Relaxed structures from a DFT study of the etch step (*C)3Si(OH) + HF(g) + HF(g) → (*C)3SiF + HF(g) + H2O(g) (HF replacing OH, with a second HF as the proton's relay) on 4H-SiC(0001), with one OH on each top Si atom

They can include metastable forms and reference structures, such as a clean host or a free molecule. Learned potentials proposed many of the starting structures, and made any amorphous part.

A slab (C48H24O12Si48), relaxed in r2SCAN+rVV10 with the first 36 atoms held:
132
Lattice="10.6518 0 0 -5.3259 9.2248 0 0 0 27.5" pbc="T T F"
H 0 0 6
H 5.326 0 6
H 2.663 1.538 6
H 7.989 1.538 6
H 0 3.075 6
H 5.326 3.075 6
H -2.663 4.613 6
H 2.663 4.613 6
H 0 6.15 6
H 5.326 6.15 6
H -2.663 7.688 6
H 2.663 7.688 6
C 0 0 7.098
C 5.326 0 7.098
C 2.663 1.537 7.098
C 7.989 1.537 7.098
C 0 3.075 7.098
C 5.326 3.075 7.098
C -2.663 4.612 7.098
C 2.663 4.612 7.098
C 0 6.15 7.098
C 5.326 6.15 7.098
C -2.663 7.687 7.098
C 2.663 7.687 7.098
Si 3.551 0 7.729
Si 8.877 0 7.729
Si 0.888 1.537 7.729
Si 6.214 1.537 7.729
Si -1.775 3.075 7.729
Si 3.551 3.075 7.729
Si 0.888 4.612 7.729
Si 6.213 4.612 7.729
Si -1.775 6.15 7.729
Si 3.551 6.15 7.729
Si -4.438 7.687 7.729
Si 0.888 7.687 7.729
C 3.551 0.001 9.616
C 8.876 0.001 9.616
C 0.888 1.536 9.616
C 6.214 1.536 9.616
C -1.775 3.076 9.617
C 3.551 3.076 9.616
C 0.888 4.611 9.616
C 6.214 4.611 9.616
C -1.775 6.151 9.616
C 3.551 6.151 9.616
C -4.438 7.686 9.616
C 0.888 7.686 9.616
Si 2.663 1.539 10.246
Si 7.989 1.539 10.246
Si 0 3.073 10.246
Si 5.326 3.073 10.246
Si -2.663 4.614 10.246
Si 2.663 4.614 10.246
Si 0 6.148 10.246
Si 5.326 6.148 10.246
Si -2.663 7.689 10.246
Si 2.663 7.689 10.246
Si -5.326 9.223 10.246
Si 0 9.223 10.246
C 2.663 1.542 12.129
C 7.989 1.542 12.129
C 0 3.07 12.129
C 5.326 3.07 12.129
C -2.663 4.617 12.129
C 2.663 4.617 12.129
C 0 6.145 12.129
C 5.326 6.145 12.129
C -2.663 7.692 12.129
C 2.663 7.692 12.129
C 0 9.22 12.129
C 5.326 9.22 12.129
Si 1.775 0.006 12.764
Si 7.102 0.006 12.764
Si 4.438 1.531 12.764
Si 9.764 1.531 12.764
Si 1.775 3.081 12.764
Si 7.102 3.081 12.764
Si -0.887 4.606 12.764
Si 4.438 4.606 12.764
Si -3.55 6.156 12.764
Si 1.775 6.156 12.764
Si -0.887 7.681 12.764
Si 4.439 7.681 12.764
C 1.781 0.017 14.656
C 7.107 0.017 14.656
C 4.444 1.52 14.655
C 9.77 1.52 14.656
C 1.781 3.092 14.656
C 7.107 3.092 14.656
C -0.882 4.595 14.656
C 4.444 4.595 14.655
C -3.545 6.167 14.655
C 1.781 6.167 14.656
C -0.882 7.67 14.656
C 4.444 7.67 14.656
Si 2.675 1.557 15.264
Si 8.001 1.557 15.265
Si 0.012 3.055 15.265
Si 5.338 3.055 15.264
Si -2.65 4.632 15.265
Si 2.675 4.632 15.265
Si 0.012 6.13 15.265
Si 5.338 6.13 15.264
Si -2.65 7.707 15.264
Si 2.676 7.707 15.265
Si -5.314 9.205 15.265
Si 0.013 9.205 15.264
O 2.779 1.634 16.913
O 8.105 1.634 16.913
O 0.115 2.978 16.913
O 5.44 2.979 16.913
O -2.548 4.709 16.914
O 2.779 4.708 16.913
O 0.115 6.053 16.913
O 5.441 6.052 16.913
O -2.548 7.783 16.913
O 2.779 7.784 16.913
O -5.21 9.127 16.913
O 0.116 9.129 16.913
H 1.981 2.001 17.324
H 7.307 2.002 17.324
H -0.683 2.609 17.323
H 4.642 2.609 17.322
H 1.981 5.076 17.324
H 7.307 5.079 17.323
H -0.683 5.685 17.324
H 4.644 5.682 17.323
H -3.347 8.152 17.323
H 1.981 8.152 17.324
H -0.682 8.761 17.324
H 4.643 8.758 17.323

A slab (C48F2H26O12Si48), relaxed in r2SCAN+rVV10 with the first 36 atoms held:
136
Lattice="10.6518 0 0 -5.3259 9.2248 0 0 0 27.5" pbc="T T F"
H 0 0 6
H 5.326 0 6
H 2.663 1.538 6
H 7.989 1.538 6
H 0 3.075 6
H 5.326 3.075 6
H -2.663 4.613 6
H 2.663 4.613 6
H 0 6.15 6
H 5.326 6.15 6
H -2.663 7.688 6
H 2.663 7.688 6
C 0 0 7.098
C 5.326 0 7.098
C 2.663 1.537 7.098
C 7.989 1.537 7.098
C 0 3.075 7.098
C 5.326 3.075 7.098
C -2.663 4.612 7.098
C 2.663 4.612 7.098
C 0 6.15 7.098
C 5.326 6.15 7.098
C -2.663 7.687 7.098
C 2.663 7.687 7.098
Si 3.551 0 7.729
Si 8.877 0 7.729
Si 0.888 1.537 7.729
Si 6.214 1.537 7.729
Si -1.775 3.075 7.729
Si 3.551 3.075 7.729
Si 0.888 4.612 7.729
Si 6.213 4.612 7.729
Si -1.775 6.15 7.729
Si 3.551 6.15 7.729
Si -4.438 7.687 7.729
Si 0.888 7.687 7.729
C 3.551 0.001 9.617
C 8.877 0.001 9.616
C 0.888 1.538 9.617
C 6.214 1.535 9.617
C -1.775 3.076 9.616
C 3.551 3.076 9.615
C 0.887 4.612 9.617
C 6.214 4.611 9.616
C -1.775 6.151 9.617
C 3.551 6.151 9.615
C -4.437 7.687 9.617
C 0.887 7.686 9.617
Si 0 0 10.246
Si 2.663 1.54 10.244
Si 7.99 1.538 10.245
Si -0.001 3.074 10.247
Si 5.326 3.073 10.244
Si -2.662 4.614 10.246
Si 2.663 4.614 10.244
Si -0.001 6.149 10.248
Si 5.326 6.149 10.244
Si -2.662 7.689 10.246
Si 2.663 7.689 10.245
Si 0 9.222 10.247
C 2.663 1.542 12.127
C 7.99 1.54 12.128
C -0.001 3.073 12.131
C 5.326 3.07 12.125
C -2.662 4.616 12.129
C 2.663 4.617 12.125
C -0.001 6.147 12.133
C 5.326 6.147 12.126
C -2.661 7.691 12.131
C 2.664 7.692 12.126
C -5.325 9.222 12.129
C -0.001 9.219 12.133
Si 1.776 0.007 12.76
Si 7.102 0.005 12.764
Si 4.439 1.532 12.762
Si 9.764 1.533 12.766
Si 1.776 3.082 12.762
Si 7.1 3.078 12.76
Si -0.887 4.609 12.77
Si 4.439 4.606 12.758
Si -3.552 6.155 12.76
Si 1.777 6.156 12.763
Si -0.887 7.681 12.774
Si 4.438 7.682 12.761
C 7.103 3.086 14.645
C 4.444 4.597 14.646
C 1.781 6.167 14.649
C 1.783 0.017 14.651
C 7.106 0.014 14.654
C 4.443 1.522 14.654
C 9.77 1.525 14.662
C 1.781 3.092 14.652
C -0.885 4.599 14.665
C -3.548 6.164 14.651
C -0.885 7.67 14.68
C 4.444 7.674 14.651
Si 2.676 1.561 15.261
Si 7.998 1.555 15.27
Si 0.014 3.061 15.269
Si 5.338 3.059 15.258
Si -2.66 4.623 15.259
Si 2.678 4.635 15.26
Si 0.016 6.126 15.286
Si 5.333 6.131 15.263
Si -2.663 7.7 15.251
Si 2.676 7.705 15.264
Si -5.315 9.209 15.257
Si 0.015 9.212 15.269
O 2.779 1.624 16.91
O 8.101 1.62 16.912
O 0.175 3.037 16.909
O 5.449 3.001 16.906
O -2.581 4.675 16.899
O 2.811 4.707 16.905
O 0.154 6.113 16.923
O 5.433 6.06 16.907
O -2.69 7.82 16.929
O 2.8 7.778 16.909
O -5.169 9.134 16.905
O 0.147 9.167 16.916
H -3.492 8.317 17.205
H 7.295 1.946 17.339
H 1.992 2.008 17.329
H 4.639 2.686 17.336
H 7.232 4.881 17.339
H 2.034 5.089 17.342
H 4.626 5.715 17.322
H 2.001 8.112 17.343
H -0.63 2.903 17.429
H 4.691 8.799 17.355
H -0.654 8.905 17.388
H -0.32 5.466 17.473
H -2.469 6.97 18.158
F -0.727 4.741 19.121
F -2.419 6.577 19.052
H -1.418 5.393 19.178

A slab (C48F2H26O12Si48), relaxed in r2SCAN+rVV10 with the first 36 atoms held:
136
Lattice="10.6518 0 0 -5.3259 9.2248 0 0 0 27.5" pbc="T T F"
H 0 0 6
H 5.326 0 6
H 2.663 1.538 6
H 7.989 1.538 6
H 0 3.075 6
H 5.326 3.075 6
H -2.663 4.613 6
H 2.663 4.613 6
H 0 6.15 6
H 5.326 6.15 6
H -2.663 7.688 6
H 2.663 7.688 6
C 0 0 7.098
C 5.326 0 7.098
C 2.663 1.537 7.098
C 7.989 1.537 7.098
C 0 3.075 7.098
C 5.326 3.075 7.098
C -2.663 4.612 7.098
C 2.663 4.612 7.098
C 0 6.15 7.098
C 5.326 6.15 7.098
C -2.663 7.687 7.098
C 2.663 7.687 7.098
Si 3.551 0 7.729
Si 8.877 0 7.729
Si 0.888 1.537 7.729
Si 6.214 1.537 7.729
Si -1.775 3.075 7.729
Si 3.551 3.075 7.729
Si 0.888 4.612 7.729
Si 6.213 4.612 7.729
Si -1.775 6.15 7.729
Si 3.551 6.15 7.729
Si -4.438 7.687 7.729
Si 0.888 7.687 7.729
C 3.55 0 9.615
C 8.877 0.001 9.617
C 0.887 1.538 9.617
C 6.214 1.537 9.616
C -1.776 3.076 9.617
C 3.551 3.075 9.616
C 0.887 4.612 9.617
C 6.214 4.612 9.617
C 3.551 6.15 9.615
C -1.776 6.15 9.618
C -4.438 7.687 9.617
C 0.888 7.686 9.616
Si 0 -0.001 10.246
Si 2.663 1.538 10.245
Si 7.989 1.539 10.246
Si -0.001 3.075 10.246
Si 5.327 3.075 10.246
Si -2.663 4.613 10.248
Si 2.663 4.613 10.245
Si -0.001 6.149 10.246
Si 5.326 6.149 10.246
Si -2.663 7.689 10.246
Si 2.664 7.687 10.244
Si -0.001 9.223 10.244
C 2.663 1.54 12.127
C 7.989 1.539 12.129
C -0.001 3.075 12.13
C 5.328 3.074 12.129
C -2.663 4.614 12.134
C 2.663 4.614 12.127
C -0.001 6.148 12.131
C 5.326 6.148 12.13
C -2.663 7.691 12.13
C 2.665 7.687 12.126
C -5.325 9.223 12.13
C -0.001 9.222 12.125
Si 1.776 0.006 12.766
Si 7.101 0 12.756
Si -0.886 1.536 12.764
Si 4.439 1.536 12.76
Si 1.775 3.077 12.763
Si 7.102 3.075 12.77
Si -0.888 4.61 12.769
Si 4.437 4.609 12.765
Si -3.551 6.155 12.763
Si 1.776 6.152 12.76
Si -0.889 7.685 12.764
Si 4.439 7.684 12.764
C 4.442 1.532 14.644
C 1.773 3.082 14.649
C 1.777 6.155 14.65
C 1.776 9.222 14.64
C 1.777 0.013 14.661
C -0.884 1.529 14.652
C 7.107 3.075 14.667
C -0.887 4.608 14.67
C 4.438 4.603 14.658
C -3.546 6.162 14.655
C -0.886 7.68 14.661
C 4.442 7.677 14.66
Si 0.009 9.224 15.248
Si 7.998 1.526 15.263
Si 2.667 1.551 15.269
Si -0.002 3.064 15.277
Si 5.325 3.066 15.28
Si -2.661 4.62 15.256
Si 2.664 4.616 15.261
Si 0.013 6.145 15.263
Si 5.333 6.135 15.262
Si -2.655 7.707 15.269
Si 2.671 7.69 15.259
Si -5.321 9.217 15.266
O 5.482 0.015 16.897
O 2.658 1.521 16.914
O 8.09 1.503 16.898
O -0.053 3.122 16.916
O 5.236 3.171 16.909
O 2.725 4.626 16.914
O -2.671 4.748 16.932
O 0.166 6.12 16.912
O 5.468 6.075 16.912
O 2.785 7.715 16.907
O -2.561 7.768 16.916
O -5.242 9.186 16.919
H 7.185 5.245 17.218
H 2.901 2.365 17.322
H 1.901 4.94 17.319
H 4.729 5.625 17.349
H -3.327 8.19 17.336
H 4.607 8.83 17.33
H 7.356 1.127 17.403
H -0.053 2.267 17.367
H -0.642 5.918 17.4
H 1.937 7.773 17.368
H -0.673 9.114 17.38
H 5.615 2.519 17.518
H 8.299 3.878 18.135
F 6.445 1.9 19.048
F 8.33 3.489 19.034
H 7.188 2.509 19.119

A slab (C48F2H26O12Si48), relaxed in r2SCAN+rVV10 with the first 36 atoms held:
136
Lattice="10.6518 0 0 -5.3259 9.2248 0 0 0 27.5" pbc="T T F"
H 0 0 6
H 5.326 0 6
H 2.663 1.538 6
H 7.989 1.538 6
H 0 3.075 6
H 5.326 3.075 6
H -2.663 4.613 6
H 2.663 4.613 6
H 0 6.15 6
H 5.326 6.15 6
H -2.663 7.688 6
H 2.663 7.688 6
C 0 0 7.098
C 5.326 0 7.098
C 2.663 1.537 7.098
C 7.989 1.537 7.098
C 0 3.075 7.098
C 5.326 3.075 7.098
C -2.663 4.612 7.098
C 2.663 4.612 7.098
C 0 6.15 7.098
C 5.326 6.15 7.098
C -2.663 7.687 7.098
C 2.663 7.687 7.098
Si 3.551 0 7.729
Si 8.877 0 7.729
Si 0.888 1.537 7.729
Si 6.214 1.537 7.729
Si -1.775 3.075 7.729
Si 3.551 3.075 7.729
Si 0.888 4.612 7.729
Si 6.213 4.612 7.729
Si -1.775 6.15 7.729
Si 3.551 6.15 7.729
Si -4.438 7.687 7.729
Si 0.888 7.687 7.729
C 3.55 0.001 9.615
C 8.876 0.001 9.617
C 0.887 1.537 9.617
C 6.214 1.536 9.616
C -1.775 3.076 9.617
C 3.551 3.076 9.616
C 0.887 4.611 9.617
C 6.214 4.612 9.617
C -1.775 6.151 9.617
C 3.551 6.151 9.616
C -4.438 7.687 9.617
C 0.888 7.685 9.617
Si 10.651 -0.001 10.247
Si 2.663 1.539 10.244
Si 7.99 1.539 10.246
Si -0.001 3.074 10.248
Si 5.326 3.074 10.244
Si -2.662 4.614 10.246
Si 2.663 4.614 10.245
Si 0 6.147 10.248
Si 5.326 6.149 10.246
Si -2.663 7.689 10.245
Si 2.664 7.688 10.246
Si 0 9.223 10.244
C 2.663 1.542 12.126
C 7.99 1.541 12.129
C -0.001 3.072 12.134
C 5.326 3.071 12.126
C -2.661 4.616 12.131
C 2.663 4.617 12.127
C -0.001 6.144 12.133
C 5.326 6.147 12.129
C -2.663 7.692 12.127
C 2.664 7.69 12.128
C 0 9.22 12.125
C 5.325 9.222 12.132
Si 1.776 0.007 12.763
Si 7.1 0.003 12.76
Si 4.438 1.531 12.759
Si 9.764 1.533 12.77
Si 1.777 3.081 12.764
Si 7.1 3.08 12.76
Si -0.888 4.606 12.773
Si 4.438 4.607 12.761
Si -3.55 6.157 12.76
Si 1.776 6.155 12.765
Si -0.887 7.682 12.763
Si 4.438 7.683 12.767
C 7.104 0.011 14.646
C 4.444 1.522 14.646
C 1.78 3.092 14.65
C 1.781 0.017 14.653
C 9.766 1.524 14.666
C 7.103 3.088 14.651
C -0.886 4.595 14.679
C 4.444 4.598 14.652
C -3.543 6.166 14.651
C 1.78 6.164 14.654
C -0.883 7.672 14.654
C 4.444 7.674 14.663
Si 7.991 1.549 15.26
Si 2.678 1.559 15.26
Si 0.015 3.051 15.286
Si 5.333 3.055 15.262
Si -2.663 4.625 15.251
Si 2.676 4.63 15.265
Si 0.014 6.137 15.269
Si 5.337 6.133 15.257
Si -2.65 7.71 15.261
Si 2.672 7.705 15.271
Si -5.312 9.211 15.269
Si 0.012 9.209 15.259
O 2.811 1.632 16.906
O 8.071 1.603 16.9
O 0.149 3.04 16.923
O 5.432 2.983 16.907
O -2.69 4.745 16.928
O 2.8 4.701 16.909
O 0.145 6.088 16.916
O 5.485 6.054 16.906
O -2.548 7.775 16.91
O 2.773 7.771 16.913
O 0.123 9.149 16.906
O -5.151 9.188 16.91
H 7.157 5.237 17.205
H 7.234 1.818 17.34
H 2.035 2.013 17.344
H 4.624 2.637 17.319
H 2.002 5.035 17.346
H 1.966 8.098 17.338
H -3.333 8.161 17.329
H -0.685 8.83 17.336
H 4.697 5.711 17.357
H -0.653 5.816 17.387
H 4.696 9.051 17.43
H -0.317 2.385 17.469
H 8.208 3.905 18.16
F -0.715 1.661 19.125
F 8.274 3.523 19.058
H 9.259 2.326 19.185

A slab (C48F2H26O12Si48), relaxed in r2SCAN+rVV10 with the first 36 atoms held:
136
Lattice="10.6518 0 0 -5.3259 9.2248 0 0 0 27.5" pbc="T T F"
H 0 0 6
H 5.326 0 6
H 2.663 1.538 6
H 7.989 1.538 6
H 0 3.075 6
H 5.326 3.075 6
H -2.663 4.613 6
H 2.663 4.613 6
H 0 6.15 6
H 5.326 6.15 6
H -2.663 7.688 6
H 2.663 7.688 6
C 0 0 7.098
C 5.326 0 7.098
C 2.663 1.537 7.098
C 7.989 1.537 7.098
C 0 3.075 7.098
C 5.326 3.075 7.098
C -2.663 4.612 7.098
C 2.663 4.612 7.098
C 0 6.15 7.098
C 5.326 6.15 7.098
C -2.663 7.687 7.098
C 2.663 7.687 7.098
Si 3.551 0 7.729
Si 8.877 0 7.729
Si 0.888 1.537 7.729
Si 6.214 1.537 7.729
Si -1.775 3.075 7.729
Si 3.551 3.075 7.729
Si 0.888 4.612 7.729
Si 6.213 4.612 7.729
Si -1.775 6.15 7.729
Si 3.551 6.15 7.729
Si -4.438 7.687 7.729
Si 0.888 7.687 7.729
C 3.551 -0.001 9.615
C 8.876 0 9.617
C 0.888 1.539 9.616
C 6.214 1.538 9.617
C -1.776 3.074 9.617
C 3.552 3.074 9.616
C 0.887 4.613 9.616
C 6.214 4.613 9.617
C -1.776 6.148 9.618
C 3.551 6.15 9.615
C -4.438 7.689 9.616
C 0.887 7.687 9.617
Si -0.001 0.002 10.245
Si 5.326 0 10.246
Si 2.663 1.536 10.243
Si 7.989 1.537 10.249
Si -0.001 3.076 10.246
Si 5.328 3.076 10.246
Si 2.663 4.612 10.243
Si 7.989 4.61 10.249
Si -0.001 6.15 10.248
Si 5.326 6.152 10.244
Si -2.662 7.687 10.245
Si 2.663 7.686 10.245
C -0.001 0.004 12.128
C 5.326 0.001 12.129
C 2.664 1.535 12.124
C 7.989 1.536 12.135
C 0 3.078 12.128
C 5.328 3.077 12.131
C 2.664 4.61 12.124
C 7.989 4.608 12.135
C -0.001 6.15 12.133
C 5.326 6.154 12.125
C -2.661 7.686 12.127
C 2.663 7.684 12.127
Si -0.886 1.544 12.767
Si 4.438 1.54 12.76
Si 1.776 3.071 12.758
Si 7.102 3.071 12.775
Si -0.887 4.612 12.773
Si 4.439 4.618 12.757
Si -3.551 6.149 12.76
Si 1.775 6.145 12.762
Si -0.887 7.69 12.768
Si 4.438 7.693 12.762
Si -3.551 9.222 12.76
Si 1.775 9.218 12.763
C 1.782 3.066 14.642
C 4.446 4.626 14.647
C -3.547 6.151 14.647
C -3.547 9.219 14.648
C 4.445 1.547 14.65
C -0.881 1.551 14.659
C 7.108 3.066 14.683
C -0.883 4.616 14.668
C 1.781 6.136 14.652
C -0.881 7.695 14.663
C 4.443 7.701 14.655
C 1.781 9.208 14.651
Si 0.013 0.015 15.264
Si 5.341 0.013 15.266
Si 2.674 1.529 15.258
Si 8.004 1.512 15.267
Si 0.019 3.084 15.284
Si 5.33 3.088 15.251
Si -2.653 4.623 15.273
Si 2.675 4.596 15.252
Si 0.015 6.157 15.272
Si 5.339 6.167 15.255
Si -2.652 7.687 15.264
Si 2.674 7.668 15.265
O 0.138 0.049 16.913
O 5.476 0.098 16.909
O 8.122 1.414 16.908
O 2.796 1.485 16.903
O 0.229 3.104 16.909
O 5.307 3.165 16.921
O 2.803 4.516 16.903
O -2.564 4.668 16.914
O 0.172 6.204 16.913
O 5.46 6.197 16.905
O 2.78 7.593 16.912
O -2.547 7.678 16.91
H 4.455 3.519 17.246
H 7.366 0.988 17.34
H 1.953 1.317 17.348
H 1.992 4.186 17.323
H 1.975 7.25 17.33
H 4.653 0.339 17.36
H 9.981 0.345 17.36
H 7.316 5.034 17.365
H -0.657 6.295 17.402
H 4.645 6.475 17.351
H -3.4 7.71 17.365
H -0.505 3.142 17.555
H 6.233 3.002 18.091
F 6.736 2.934 18.926
H 8.337 3.003 18.893
F -1.377 3.037 19.046

A slab (C48FH23O11Si48), relaxed in r2SCAN+rVV10 with the first 36 atoms held:
131
Lattice="10.6518 0 0 -5.3259 9.2248 0 0 0 27.5" pbc="T T F"
H 0 0 6
H 5.326 0 6
H 2.663 1.538 6
H 7.989 1.538 6
H 0 3.075 6
H 5.326 3.075 6
H -2.663 4.613 6
H 2.663 4.613 6
H 0 6.15 6
H 5.326 6.15 6
H -2.663 7.688 6
H 2.663 7.688 6
C 0 0 7.098
C 5.326 0 7.098
C 2.663 1.537 7.098
C 7.989 1.537 7.098
C 0 3.075 7.098
C 5.326 3.075 7.098
C -2.663 4.612 7.098
C 2.663 4.612 7.098
C 0 6.15 7.098
C 5.326 6.15 7.098
C -2.663 7.687 7.098
C 2.663 7.687 7.098
Si 3.551 0 7.729
Si 8.877 0 7.729
Si 0.888 1.537 7.729
Si 6.214 1.537 7.729
Si -1.775 3.075 7.729
Si 3.551 3.075 7.729
Si 0.888 4.612 7.729
Si 6.213 4.612 7.729
Si -1.775 6.15 7.729
Si 3.551 6.15 7.729
Si -4.438 7.687 7.729
Si 0.888 7.687 7.729
C 3.551 0.002 9.618
C 8.877 -0.001 9.617
C 0.888 1.536 9.617
C 6.214 1.538 9.616
C -1.773 3.075 9.616
C 3.549 3.074 9.618
C 0.888 4.612 9.617
C 6.213 4.612 9.615
C 3.549 6.149 9.617
C -1.775 6.151 9.616
C -4.438 7.687 9.616
C 0.887 7.688 9.616
Si 0.001 -0.001 10.247
Si 5.326 0.001 10.246
Si 7.99 1.537 10.244
Si 0.003 3.073 10.247
Si 5.325 3.075 10.245
Si -2.663 4.612 10.241
Si 2.662 4.611 10.249
Si 5.325 6.15 10.244
Si 0.001 6.151 10.244
Si -2.662 7.689 10.246
Si 2.662 7.687 10.246
Si 2.661 1.538 10.251
C 5.326 0.002 12.129
C 2.659 1.538 12.139
C 7.99 1.538 12.126
C 0.005 3.072 12.131
C 5.323 3.075 12.126
C -2.663 4.612 12.121
C 2.663 4.611 12.135
C 0.001 6.15 12.125
C 5.326 6.151 12.126
C -2.661 7.69 12.129
C 2.662 7.688 12.129
C -5.325 9.223 12.132
Si 7.102 0.002 12.762
Si -0.887 1.536 12.764
Si 4.436 1.538 12.765
Si 1.777 3.077 12.782
Si 7.099 3.074 12.753
Si -0.886 4.61 12.751
Si 4.44 4.615 12.766
Si -3.55 6.152 12.753
Si 1.775 6.151 12.766
Si -0.885 7.687 12.763
Si 4.436 7.686 12.765
Si -3.552 9.222 12.774
C 7.1 3.078 14.643
C -0.886 4.607 14.633
C -3.543 6.152 14.637
C 7.106 0.009 14.656
C -0.884 1.532 14.655
C 4.439 1.543 14.652
C 1.78 3.077 14.692
C 4.442 4.617 14.656
C 1.773 6.154 14.659
C -0.878 7.691 14.655
C 4.436 7.681 14.655
C -3.551 9.217 14.675
Si -2.66 4.615 15.216
Si 5.335 0.011 15.261
Si 2.676 1.528 15.284
Si 7.998 1.552 15.259
Si -0.003 3.072 15.272
Si 5.331 3.083 15.265
Si 2.67 4.623 15.283
Si -0.007 6.145 15.257
Si 5.339 6.146 15.268
Si -2.65 7.68 15.273
Si 2.665 7.695 15.262
Si 5.326 9.214 15.271
F -2.631 4.624 16.822
O 5.446 0.014 16.907
O 2.825 1.466 16.925
O 8.103 1.639 16.909
O -0.007 3.11 16.922
O 5.452 3.051 16.905
O 2.695 4.615 16.931
O 5.337 6.098 16.909
O -0.106 6.162 16.909
O -2.652 7.633 16.923
O 2.725 7.72 16.919
O -5.251 9.208 16.917
H 7.287 1.942 17.336
H -0.795 2.692 17.303
H 0.029 5.29 17.312
H 2.976 5.453 17.325
H 6.046 6.606 17.329
H -1.906 7.124 17.281
H 1.913 8.052 17.331
H 4.659 0.364 17.351
H 2.014 1.246 17.403
H 4.685 3.387 17.386
H 4.574 8.957 17.353

A slab (C48FH23O11Si48), relaxed in r2SCAN+rVV10 with the first 36 atoms held:
131
Lattice="10.6518 0 0 -5.3259 9.2248 0 0 0 27.5" pbc="T T F"
H 0 0 6
H 5.326 0 6
H 2.663 1.538 6
H 7.989 1.538 6
H 0 3.075 6
H 5.326 3.075 6
H -2.663 4.613 6
H 2.663 4.613 6
H 0 6.15 6
H 5.326 6.15 6
H -2.663 7.688 6
H 2.663 7.688 6
C 0 0 7.098
C 5.326 0 7.098
C 2.663 1.537 7.098
C 7.989 1.537 7.098
C 0 3.075 7.098
C 5.326 3.075 7.098
C -2.663 4.612 7.098
C 2.663 4.612 7.098
C 0 6.15 7.098
C 5.326 6.15 7.098
C -2.663 7.687 7.098
C 2.663 7.687 7.098
Si 3.551 0 7.729
Si 8.877 0 7.729
Si 0.888 1.537 7.729
Si 6.214 1.537 7.729
Si -1.775 3.075 7.729
Si 3.551 3.075 7.729
Si 0.888 4.612 7.729
Si 6.213 4.612 7.729
Si -1.775 6.15 7.729
Si 3.551 6.15 7.729
Si -4.438 7.687 7.729
Si 0.888 7.687 7.729
C 3.55 0.001 9.617
C 8.877 0.001 9.617
C 0.888 1.536 9.616
C 6.214 1.537 9.616
C -1.775 3.076 9.617
C 3.55 3.075 9.617
C 0.888 4.611 9.616
C 6.213 4.611 9.617
C -1.775 6.151 9.617
C 3.551 6.151 9.617
C -4.438 7.686 9.617
C 0.888 7.687 9.616
Si 2.663 1.538 10.247
Si 7.989 1.539 10.245
Si 0 3.073 10.245
Si 5.325 3.073 10.246
Si -2.663 4.614 10.245
Si 2.664 4.614 10.246
Si 0.001 6.149 10.244
Si 5.326 6.148 10.247
Si -2.664 7.688 10.247
Si 2.663 7.689 10.245
Si -5.325 9.224 10.246
Si 0 9.223 10.245
C 2.662 1.54 12.13
C 7.989 1.541 12.128
C 0 3.071 12.128
C 5.325 3.071 12.129
C -2.663 4.617 12.13
C 2.664 4.616 12.129
C 0.001 6.147 12.127
C 5.326 6.146 12.131
C -2.664 7.69 12.132
C 2.663 7.692 12.127
C -5.325 9.222 12.129
C 0 9.221 12.128
Si 1.775 0.005 12.768
Si 7.101 0.006 12.763
Si 4.438 1.531 12.763
Si 9.764 1.531 12.764
Si 1.775 3.08 12.765
Si 7.1 3.079 12.76
Si -0.884 4.608 12.759
Si 4.438 4.607 12.768
Si -3.552 6.155 12.767
Si 1.777 6.156 12.763
Si -0.887 7.682 12.762
Si 4.438 7.683 12.763
C 4.442 7.673 14.648
C 1.781 0.01 14.663
C 7.106 0.017 14.655
C 4.443 1.522 14.653
C 9.769 1.521 14.655
C 1.779 3.089 14.656
C 7.104 3.089 14.653
C -0.88 4.6 14.652
C 4.442 4.596 14.66
C -3.547 6.159 14.667
C 1.782 6.165 14.654
C -0.881 7.673 14.652
Si -2.653 4.621 15.232
Si 2.675 1.553 15.267
Si 8.001 1.555 15.265
Si 0.011 3.055 15.266
Si 5.334 3.057 15.269
Si 2.673 4.628 15.267
Si 0.015 6.136 15.258
Si 5.328 6.134 15.28
Si -2.647 7.698 15.267
Si 2.677 7.707 15.264
Si 0.012 9.209 15.262
Si 5.335 9.203 15.269
F -2.573 4.631 16.839
O 2.791 1.625 16.913
O 8.098 1.653 16.912
O 0.103 2.979 16.914
O 5.443 2.972 16.912
O 2.768 4.697 16.915
O 0.145 6.076 16.907
O 5.391 6.119 16.917
O -2.5 7.721 16.913
O 2.772 7.788 16.911
O -5.228 9.135 16.915
O 0.115 9.14 16.911
H 1.988 1.96 17.34
H 7.291 2.007 17.319
H -0.677 2.566 17.316
H 4.644 2.614 17.328
H 1.971 5.062 17.328
H 4.625 5.706 17.339
H 1.971 8.153 17.318
H 4.638 8.734 17.318
H -0.694 8.809 17.33
H -0.667 5.861 17.381
H -3.331 7.888 17.382
